Relaxed structures: Ca2Pt7ZnP3

In Ca2Pt7ZnP3, one Pt atom in 14 (site 1 of 4) was replaced by Pd or Au. All runs used one cell of 26 atoms, in which the atoms and the lattice relaxed.

Ca2Pt7ZnP3 (I-4m2), relaxed in r2SCAN:
{"group": "I-4m2", "cell": {"a": 4.018, "c": 26.825}, "sites": [["Ca", "4e", 0, 0, 0.3349], ["P", "2d", 0, 0.5, 0.75], ["P", "4e", 0, 0, 0.122], ["Pt", "2a", 0, 0, 0], ["Pt", "4e", 0, 0, 0.207], ["Pt", "4f", 0, 0.5, 0.0741], ["Pt", "4f", 0, 0.5, 0.5726], ["Zn", "2b", 0, 0, 0.5]]}

Ca2Pt7ZnP3 (I-4m2), relaxed in PBEsol:
{"group": "I-4m2", "cell": {"a": 3.994, "c": 26.685}, "sites": [["Ca", "4e", 0, 0, 0.3351], ["P", "2d", 0, 0.5, 0.75], ["P", "4e", 0, 0, 0.1222], ["Pt", "2a", 0, 0, 0], ["Pt", "4e", 0, 0, 0.2075], ["Pt", "4f", 0, 0.5, 0.0739], ["Pt", "4f", 0, 0.5, 0.5726], ["Zn", "2b", 0, 0, 0.5]]}

Pd substituting for Pt (site 1 of 4) in Ca2Pt7ZnP3 (I-4m2), 1 in 14, relaxed in r2SCAN:
{"group": "C222", "cell": {"a": 5.689, "b": 26.757, "c": 5.688}, "sites": [["Ca", "4g", 0, 0.3348, 0], ["Ca", "4h", 0, 0.1652, 0.5], ["P", "4g", 0, 0.1214, 0], ["P", "4h", 0, 0.3781, 0.5], ["P", "4k", 0.25, 0.25, 0.2499], ["Pd", "2a", 0, 0, 0], ["Pt", "2c", 0, 0.5, 0.5], ["Pt", "4g", 0, 0.2068, 0], ["Pt", "4h", 0, 0.2931, 0.5], ["Pt", "8l", 0.2497, 0.426, 0.7497], ["Pt", "8l", 0.2498, 0.4274, 0.2502], ["Zn", "2b", 0, 0.5, 0], ["Zn", "2d", 0, 0, 0.5]]}

Pd substituting for Pt (site 1 of 4) in Ca2Pt7ZnP3 (I-4m2), 1 in 14, relaxed in PBEsol:
{"group": "C222", "cell": {"a": 5.653, "b": 26.629, "c": 5.652}, "sites": [["Ca", "4g", 0, 0.335, 0], ["Ca", "4h", 0, 0.165, 0.5], ["P", "4g", 0, 0.1217, 0], ["P", "4h", 0, 0.3779, 0.5], ["P", "4k", 0.25, 0.25, 0.2498], ["Pd", "2a", 0, 0, 0], ["Pt", "2c", 0, 0.5, 0.5], ["Pt", "4g", 0, 0.2072, 0], ["Pt", "4h", 0, 0.2926, 0.5], ["Pt", "8l", 0.2498, 0.4262, 0.7498], ["Pt", "8l", 0.2498, 0.4274, 0.2502], ["Zn", "2b", 0, 0.5, 0], ["Zn", "2d", 0, 0, 0.5]]}

Au substituting for Pt (site 1 of 4) in Ca2Pt7ZnP3 (I-4m2), 1 in 14, relaxed in r2SCAN:
{"group": "C222", "cell": {"a": 5.695, "b": 26.883, "c": 5.697}, "sites": [["Au", "2a", 0, 0, 0], ["Ca", "4g", 0, 0.3342, 0], ["Ca", "4h", 0, 0.1658, 0.5], ["P", "4g", 0, 0.1224, 0], ["P", "4h", 0, 0.3779, 0.5], ["P", "4k", 0.25, 0.25, 0.2509], ["Pt", "2c", 0, 0.5, 0.5], ["Pt", "4g", 0, 0.2073, 0], ["Pt", "4h", 0, 0.2933, 0.5], ["Pt", "8l", 0.2491, 0.4252, 0.749], ["Pt", "8l", 0.2493, 0.4269, 0.2507], ["Zn", "2b", 0, 0.5, 0], ["Zn", "2d", 0, 0, 0.5]]}

Au substituting for Pt (site 1 of 4) in Ca2Pt7ZnP3 (I-4m2), 1 in 14, relaxed in PBEsol:
{"group": "C222", "cell": {"a": 5.661, "b": 26.743, "c": 5.661}, "sites": [["Au", "2a", 0, 0, 0], ["Ca", "4g", 0, 0.3344, 0], ["Ca", "4h", 0, 0.1656, 0.5], ["P", "4g", 0, 0.1226, 0], ["P", "4h", 0, 0.3776, 0.5], ["P", "4k", 0.25, 0.25, 0.2508], ["Pt", "2c", 0, 0.5, 0.5], ["Pt", "4g", 0, 0.2078, 0], ["Pt", "4h", 0, 0.2928, 0.5], ["Pt", "8l", 0.2491, 0.4255, 0.749], ["Pt", "8l", 0.2492, 0.4269, 0.2507], ["Zn", "2b", 0, 0.5, 0], ["Zn", "2d", 0, 0, 0.5]]}
